Relaxed structures from a DFT study of AlCl3 adsorbed on bare Ag(111)

They can include metastable forms and reference structures, such as a clean host or a free molecule. Learned potentials proposed many of the starting structures, and made any amorphous part.

A slab (Ag64AlCl3), relaxed in r2SCAN+rVV10 with the first 32 atoms held:
68
Lattice="11.5303 0 0 -5.7651 9.9855 0 0 0 28" pbc="T T F"
Ag 0 1.664 5
Ag 2.883 1.664 5
Ag 5.765 1.664 5
Ag 8.648 1.664 5
Ag -1.441 4.161 5
Ag 1.441 4.161 5
Ag 4.324 4.161 5
Ag 7.206 4.161 5
Ag -2.883 6.657 5
Ag 0 6.657 5
Ag 2.883 6.657 5
Ag 5.765 6.657 5
Ag -4.324 9.153 5
Ag -1.441 9.153 5
Ag 1.441 9.153 5
Ag 4.324 9.153 5
Ag 1.441 0.832 7.354
Ag 4.324 0.832 7.354
Ag 7.206 0.832 7.354
Ag 10.089 0.832 7.354
Ag 0 3.329 7.354
Ag 2.883 3.329 7.354
Ag 5.765 3.329 7.354
Ag 8.648 3.329 7.354
Ag -1.441 5.825 7.354
Ag 1.441 5.825 7.354
Ag 4.324 5.825 7.354
Ag 7.206 5.825 7.354
Ag -2.883 8.321 7.354
Ag 0 8.321 7.354
Ag 2.883 8.321 7.354
Ag 5.765 8.321 7.354
Ag 2.857 0.015 9.692
Ag 5.742 0.015 9.691
Ag 8.618 0.017 9.694
Ag 11.504 0.017 9.691
Ag 1.414 2.51 9.691
Ag 4.298 2.515 9.683
Ag 7.184 2.507 9.694
Ag 10.062 2.512 9.69
Ag -0.029 5.011 9.695
Ag 2.855 5.009 9.684
Ag 5.738 5.008 9.684
Ag 8.627 5.006 9.694
Ag -1.466 7.502 9.691
Ag 1.418 7.503 9.681
Ag 4.296 7.504 9.684
Ag 7.177 7.502 9.683
Ag -0.036 1.685 12.033
Ag 2.86 1.683 12.019
Ag 5.726 1.68 12.016
Ag 8.617 1.685 12.041
Ag -1.475 4.176 12.042
Ag 1.43 4.187 12.021
Ag 4.291 4.18 12.028
Ag 7.155 4.191 12.021
Ag -2.916 6.682 12.016
Ag -0.026 6.685 12.022
Ag 2.849 6.676 12.031
Ag 5.732 6.675 12.028
Ag 4.295 9.15 12.022
Ag -4.351 9.164 12.02
Ag -1.472 9.171 12.035
Ag 1.405 9.162 12.022
Al 10.08 2.499 14.291
Cl 8.294 1.482 14.937
Cl -1.44 4.554 14.937
Cl 0.317 1.466 14.956

A slab (Ag64AlCl3), relaxed in r2SCAN+rVV10 with the first 32 atoms held:
68
Lattice="11.5303 0 0 -5.7651 9.9855 0 0 0 28" pbc="T T F"
Ag 0 1.664 5
Ag 2.883 1.664 5
Ag 5.765 1.664 5
Ag 8.648 1.664 5
Ag -1.441 4.161 5
Ag 1.441 4.161 5
Ag 4.324 4.161 5
Ag 7.206 4.161 5
Ag -2.883 6.657 5
Ag 0 6.657 5
Ag 2.883 6.657 5
Ag 5.765 6.657 5
Ag -4.324 9.153 5
Ag -1.441 9.153 5
Ag 1.441 9.153 5
Ag 4.324 9.153 5
Ag 1.441 0.832 7.354
Ag 4.324 0.832 7.354
Ag 7.206 0.832 7.354
Ag 10.089 0.832 7.354
Ag 0 3.329 7.354
Ag 2.883 3.329 7.354
Ag 5.765 3.329 7.354
Ag 8.648 3.329 7.354
Ag -1.441 5.825 7.354
Ag 1.441 5.825 7.354
Ag 4.324 5.825 7.354
Ag 7.206 5.825 7.354
Ag -2.883 8.321 7.354
Ag 0 8.321 7.354
Ag 2.883 8.321 7.354
Ag 5.765 8.321 7.354
Ag 2.854 0.022 9.698
Ag 5.738 0.012 9.688
Ag 8.623 0.014 9.69
Ag 11.505 0.013 9.69
Ag 1.411 2.509 9.689
Ag 4.301 2.51 9.686
Ag 7.182 2.514 9.687
Ag 10.062 2.513 9.689
Ag -0.017 5.003 9.696
Ag 2.857 5.013 9.69
Ag 5.732 5.007 9.698
Ag 8.621 5.011 9.681
Ag -1.47 7.503 9.681
Ag 1.414 7.504 9.689
Ag 4.3 7.505 9.69
Ag 7.181 7.504 9.68
Ag -0.049 1.675 12.018
Ag 2.853 1.685 12.038
Ag 5.751 1.673 12.015
Ag 8.617 1.68 12.033
Ag -1.483 4.178 12.018
Ag 1.41 4.179 12.048
Ag 4.292 4.177 12.037
Ag 7.184 4.179 12.017
Ag -2.915 6.676 12.027
Ag -0.036 6.684 12.018
Ag 2.849 6.694 12.018
Ag 5.738 6.686 12.022
Ag -4.362 9.163 12.022
Ag -1.469 9.164 12.017
Ag 1.413 9.173 12.033
Ag 4.293 9.171 12.039
Al 2.871 3.339 14.292
Cl 2.877 1.284 14.938
Cl 4.646 4.374 14.939
Cl 1.094 4.356 14.955

A slab (Ag64), relaxed in r2SCAN+rVV10 with the first 32 atoms held:
64
Lattice="11.5303 0 0 -5.7651 9.9855 0 0 0 24" pbc="T T F"
Ag 0 1.664 5
Ag 2.883 1.664 5
Ag 5.765 1.664 5
Ag 8.648 1.664 5
Ag -1.441 4.161 5
Ag 1.441 4.161 5
Ag 4.324 4.161 5
Ag 7.206 4.161 5
Ag -2.883 6.657 5
Ag 0 6.657 5
Ag 2.883 6.657 5
Ag 5.765 6.657 5
Ag -4.324 9.153 5
Ag -1.441 9.153 5
Ag 1.441 9.153 5
Ag 4.324 9.153 5
Ag 1.441 0.832 7.354
Ag 4.324 0.832 7.354
Ag 7.206 0.832 7.354
Ag 10.089 0.832 7.354
Ag 0 3.329 7.354
Ag 2.883 3.329 7.354
Ag 5.765 3.329 7.354
Ag 8.648 3.329 7.354
Ag -1.441 5.825 7.354
Ag 1.441 5.825 7.354
Ag 4.324 5.825 7.354
Ag 7.206 5.825 7.354
Ag -2.883 8.321 7.354
Ag 0 8.321 7.354
Ag 2.883 8.321 7.354
Ag 5.765 8.321 7.354
Ag 2.863 0.011 9.691
Ag 5.745 0.011 9.691
Ag 8.628 0.011 9.691
Ag 11.511 0.011 9.691
Ag 1.422 2.508 9.691
Ag 4.304 2.507 9.69
Ag 7.187 2.508 9.691
Ag 10.069 2.508 9.691
Ag -0.02 5.004 9.691
Ag 2.862 5.004 9.69
Ag 5.745 5.004 9.69
Ag 8.628 5.004 9.691
Ag -1.461 7.5 9.691
Ag 1.422 7.501 9.691
Ag 4.304 7.5 9.691
Ag 7.187 7.5 9.691
Ag -0.02 1.676 12.033
Ag 2.863 1.675 12.033
Ag 5.745 1.676 12.033
Ag 8.628 1.676 12.033
Ag -1.461 4.172 12.033
Ag 1.421 4.172 12.034
Ag 4.304 4.172 12.03
Ag 7.187 4.172 12.032
Ag -2.903 6.668 12.033
Ag -0.02 6.668 12.034
Ag 2.863 6.668 12.033
Ag 5.745 6.668 12.033
Ag -4.344 9.165 12.033
Ag -1.461 9.165 12.033
Ag 1.421 9.165 12.034
Ag 4.304 9.165 12.034

A slab (Ag64AlCl3), relaxed in rev-vdW-DF2 with the first 32 atoms held:
68
Lattice="11.6167 0 0 -5.8084 10.0604 0 0 0 28.21" pbc="T T F"
Ag 0 1.676 5.037
Ag 2.905 1.676 5.037
Ag 5.808 1.676 5.037
Ag 8.713 1.676 5.037
Ag -1.452 4.192 5.037
Ag 1.452 4.192 5.037
Ag 4.356 4.192 5.037
Ag 7.26 4.192 5.037
Ag -2.905 6.707 5.037
Ag 0 6.707 5.037
Ag 2.905 6.707 5.037
Ag 5.808 6.707 5.037
Ag -4.356 9.222 5.037
Ag -1.452 9.222 5.037
Ag 1.452 9.222 5.037
Ag 4.356 9.222 5.037
Ag 1.452 0.838 7.409
Ag 4.356 0.838 7.409
Ag 7.26 0.838 7.409
Ag 10.165 0.838 7.409
Ag 0 3.354 7.409
Ag 2.905 3.354 7.409
Ag 5.808 3.354 7.409
Ag 8.713 3.354 7.409
Ag -1.452 5.869 7.409
Ag 1.452 5.869 7.409
Ag 4.356 5.869 7.409
Ag 7.26 5.869 7.409
Ag -2.905 8.383 7.409
Ag 0 8.383 7.409
Ag 2.905 8.383 7.409
Ag 5.808 8.383 7.409
Ag 2.882 0.013 9.754
Ag 5.781 0.015 9.756
Ag 8.684 0.013 9.755
Ag 11.593 0.013 9.762
Ag 1.429 2.53 9.762
Ag 4.327 2.532 9.766
Ag 7.235 2.533 9.763
Ag 10.14 2.529 9.763
Ag -0.026 5.049 9.755
Ag 2.883 5.041 9.766
Ag 5.782 5.046 9.766
Ag 8.684 5.043 9.764
Ag -1.478 7.561 9.756
Ag 1.425 7.561 9.757
Ag 4.337 7.558 9.767
Ag 7.231 7.562 9.767
Ag -0.03 1.694 12.128
Ag 2.869 1.686 12.113
Ag 5.781 1.674 12.111
Ag 8.686 1.688 12.11
Ag -1.475 4.209 12.11
Ag 1.415 4.207 12.106
Ag 4.329 4.214 12.139
Ag 7.223 4.213 12.133
Ag -2.916 6.732 12.111
Ag -0.031 6.726 12.121
Ag 2.855 6.735 12.11
Ag 5.776 6.719 12.141
Ag -4.382 9.248 12.113
Ag -1.485 9.241 12.125
Ag 1.42 9.24 12.121
Ag 4.325 9.246 12.107
Al 5.798 5.026 14.416
Cl 4.012 3.991 15.063
Cl 7.581 4.004 15.084
Cl 5.788 7.088 15.066

A slab (Ag64AlCl3), relaxed in vdW-DF2 with the first 32 atoms held:
68
Lattice="12.2405 0 0 -6.1203 10.6006 0 0 0 29.7248" pbc="T T F"
Ag 0 1.767 5.308
Ag 3.061 1.767 5.308
Ag 6.12 1.767 5.308
Ag 9.181 1.767 5.308
Ag -1.53 4.417 5.308
Ag 1.53 4.417 5.308
Ag 4.59 4.417 5.308
Ag 7.65 4.417 5.308
Ag -3.061 7.067 5.308
Ag 0 7.067 5.308
Ag 3.061 7.067 5.308
Ag 6.12 7.067 5.308
Ag -4.59 9.717 5.308
Ag -1.53 9.717 5.308
Ag 1.53 9.717 5.308
Ag 4.59 9.717 5.308
Ag 1.53 0.883 7.807
Ag 4.59 0.883 7.807
Ag 7.65 0.883 7.807
Ag 10.71 0.883 7.807
Ag 0 3.534 7.807
Ag 3.061 3.534 7.807
Ag 6.12 3.534 7.807
Ag 9.181 3.534 7.807
Ag -1.53 6.184 7.807
Ag 1.53 6.184 7.807
Ag 4.59 6.184 7.807
Ag 7.65 6.184 7.807
Ag -3.061 8.834 7.807
Ag 0 8.834 7.807
Ag 3.061 8.834 7.807
Ag 6.12 8.834 7.807
Ag 3.054 0.005 10.286
Ag 6.11 -0.001 10.283
Ag 9.169 0.01 10.305
Ag 12.234 0.003 10.286
Ag 7.645 2.649 10.276
Ag 1.521 2.654 10.286
Ag 4.582 2.662 10.298
Ag 10.695 2.651 10.299
Ag -3.066 5.312 10.277
Ag -0.002 5.308 10.284
Ag 3.057 5.303 10.305
Ag 6.108 5.302 10.278
Ag -4.592 7.951 10.299
Ag -1.543 7.953 10.304
Ag 1.522 7.955 10.282
Ag 4.579 7.96 10.285
Ag 6.105 1.745 12.762
Ag 0.004 1.766 12.793
Ag 3.05 1.765 12.798
Ag 9.18 1.755 12.819
Ag -1.509 4.423 12.761
Ag 1.527 4.418 12.802
Ag 4.574 4.418 12.818
Ag 7.65 4.417 12.754
Ag -3.056 7.083 12.818
Ag 0.004 7.072 12.797
Ag 3.05 7.076 12.796
Ag 6.102 7.087 12.763
Ag -4.595 9.727 12.796
Ag -1.537 9.719 12.807
Ag 1.522 9.712 12.8
Ag 4.586 9.722 12.801
Al 7.67 4.411 15.444
Cl 8.742 2.61 15.977
Cl 5.578 4.383 15.989
Cl -3.543 6.24 15.971

A slab (Ag64), relaxed in rev-vdW-DF2 with the first 32 atoms held:
64
Lattice="11.6167 0 0 -5.8084 10.0604 0 0 0 28.21" pbc="T T F"
Ag 0 1.676 5.037
Ag 2.905 1.676 5.037
Ag 5.808 1.676 5.037
Ag 8.713 1.676 5.037
Ag -1.452 4.192 5.037
Ag 1.452 4.192 5.037
Ag 4.356 4.192 5.037
Ag 7.26 4.192 5.037
Ag -2.905 6.707 5.037
Ag 0 6.707 5.037
Ag 2.905 6.707 5.037
Ag 5.808 6.707 5.037
Ag -4.356 9.222 5.037
Ag -1.452 9.222 5.037
Ag 1.452 9.222 5.037
Ag 4.356 9.222 5.037
Ag 1.452 0.838 7.409
Ag 4.356 0.838 7.409
Ag 7.26 0.838 7.409
Ag 10.165 0.838 7.409
Ag 0 3.354 7.409
Ag 2.905 3.354 7.409
Ag 5.808 3.354 7.409
Ag 8.713 3.354 7.409
Ag -1.452 5.869 7.409
Ag 1.452 5.869 7.409
Ag 4.356 5.869 7.409
Ag 7.26 5.869 7.409
Ag -2.905 8.383 7.409
Ag 0 8.383 7.409
Ag 2.905 8.383 7.409
Ag 5.808 8.383 7.409
Ag 2.889 0.008 9.766
Ag 5.793 0.008 9.766
Ag 8.697 0.008 9.766
Ag 11.601 0.009 9.766
Ag 1.437 2.524 9.766
Ag 4.341 2.524 9.766
Ag 7.246 2.523 9.766
Ag 10.15 2.524 9.766
Ag -0.015 5.039 9.766
Ag 2.889 5.039 9.766
Ag 5.793 5.039 9.766
Ag 8.697 5.039 9.766
Ag -1.467 7.554 9.766
Ag 1.437 7.553 9.766
Ag 4.341 7.554 9.766
Ag 7.245 7.554 9.766
Ag -0.017 1.687 12.127
Ag 2.887 1.686 12.127
Ag 5.792 1.686 12.127
Ag 8.695 1.686 12.127
Ag -1.469 4.202 12.127
Ag 1.435 4.202 12.127
Ag 4.339 4.201 12.127
Ag 7.244 4.201 12.127
Ag -2.922 6.717 12.127
Ag -0.017 6.717 12.128
Ag 2.887 6.717 12.128
Ag 5.791 6.716 12.128
Ag -4.374 9.232 12.127
Ag -1.47 9.232 12.127
Ag 1.435 9.232 12.127
Ag 4.339 9.232 12.127

A slab (Ag64), relaxed in vdW-DF2 with the first 32 atoms held:
64
Lattice="12.2405 0 0 -6.1203 10.6006 0 0 0 29.7248" pbc="T T F"
Ag 0 1.767 5.308
Ag 3.061 1.767 5.308
Ag 6.12 1.767 5.308
Ag 9.181 1.767 5.308
Ag -1.53 4.417 5.308
Ag 1.53 4.417 5.308
Ag 4.59 4.417 5.308
Ag 7.65 4.417 5.308
Ag -3.061 7.067 5.308
Ag 0 7.067 5.308
Ag 3.061 7.067 5.308
Ag 6.12 7.067 5.308
Ag -4.59 9.717 5.308
Ag -1.53 9.717 5.308
Ag 1.53 9.717 5.308
Ag 4.59 9.717 5.308
Ag 1.53 0.883 7.807
Ag 4.59 0.883 7.807
Ag 7.65 0.883 7.807
Ag 10.71 0.883 7.807
Ag 0 3.534 7.807
Ag 3.061 3.534 7.807
Ag 6.12 3.534 7.807
Ag 9.181 3.534 7.807
Ag -1.53 6.184 7.807
Ag 1.53 6.184 7.807
Ag 4.59 6.184 7.807
Ag 7.65 6.184 7.807
Ag -3.061 8.834 7.807
Ag 0 8.834 7.807
Ag 3.061 8.834 7.807
Ag 6.12 8.834 7.807
Ag 3.046 0.007 10.292
Ag 6.107 0.007 10.292
Ag 9.167 0.007 10.292
Ag 12.227 0.008 10.292
Ag 1.517 2.658 10.292
Ag 4.577 2.658 10.292
Ag 7.637 2.657 10.292
Ag 10.697 2.658 10.292
Ag -0.014 5.308 10.292
Ag 3.047 5.308 10.292
Ag 6.107 5.308 10.292
Ag 9.167 5.308 10.292
Ag -1.543 7.958 10.292
Ag 1.516 7.958 10.292
Ag 4.577 7.958 10.292
Ag 7.637 7.958 10.292
Ag -0.014 1.775 12.791
Ag 3.046 1.774 12.791
Ag 6.107 1.774 12.791
Ag 9.167 1.774 12.791
Ag -1.544 4.425 12.791
Ag 1.516 4.425 12.79
Ag 4.576 4.424 12.791
Ag 7.637 4.424 12.79
Ag -3.074 7.075 12.791
Ag -0.014 7.075 12.791
Ag 3.046 7.075 12.791
Ag 6.106 7.074 12.791
Ag -4.604 9.725 12.791
Ag -1.544 9.725 12.791
Ag 1.516 9.725 12.791
Ag 4.576 9.725 12.791
